Relaxed crystal structures

La3Ir2B2N3 (I4/mmm), relaxed in r2SCAN:
{"group": "I4/mmm", "cell": {"a": 3.851, "c": 20.398}, "sites": [["La", "2a", 0, 0, 0], ["La", "4e", 0, 0, 0.374], ["Ir", "4d", 0, 0.5, 0.25], ["B", "4e", 0, 0, 0.1959], ["N", "2b", 0, 0, 0.5], ["N", "4e", 0, 0, 0.1229]]}

La3Ir2B2N3 (I4/mmm), relaxed in PBEsol:
{"group": "I4/mmm", "cell": {"a": 3.813, "c": 20.329}, "sites": [["La", "2a", 0, 0, 0], ["La", "4e", 0, 0, 0.3745], ["Ir", "4d", 0, 0.5, 0.25], ["B", "4e", 0, 0, 0.1952], ["N", "2b", 0, 0, 0.5], ["N", "4e", 0, 0, 0.1221]]}

Ti4BN2 (C2/m), relaxed in r2SCAN:
{"group": "C2/m", "cell": {"a": 10.253, "b": 3.058, "c": 5.194, "beta": 99.74}, "sites": [["Ti", "4i", 0.1369, 0, 0.3724], ["Ti", "4i", 0.3705, 0, 0.115], ["B", "2a", 0, 0, 0], ["N", "4i", 0.2521, 0, 0.7488]]}

Ti4BN3 (C2/m), relaxed in r2SCAN:
{"group": "C2/m", "cell": {"a": 10.081, "b": 3.027, "c": 5.271, "beta": 100.02}, "sites": [["Ti", "4i", 0.1241, 0, 0.3755], ["Ti", "4i", 0.3723, 0, 0.1289], ["B", "2a", 0, 0, 0], ["N", "4i", 0.2518, 0, 0.7472], ["N", "2d", 0, 0.5, 0.5]]}
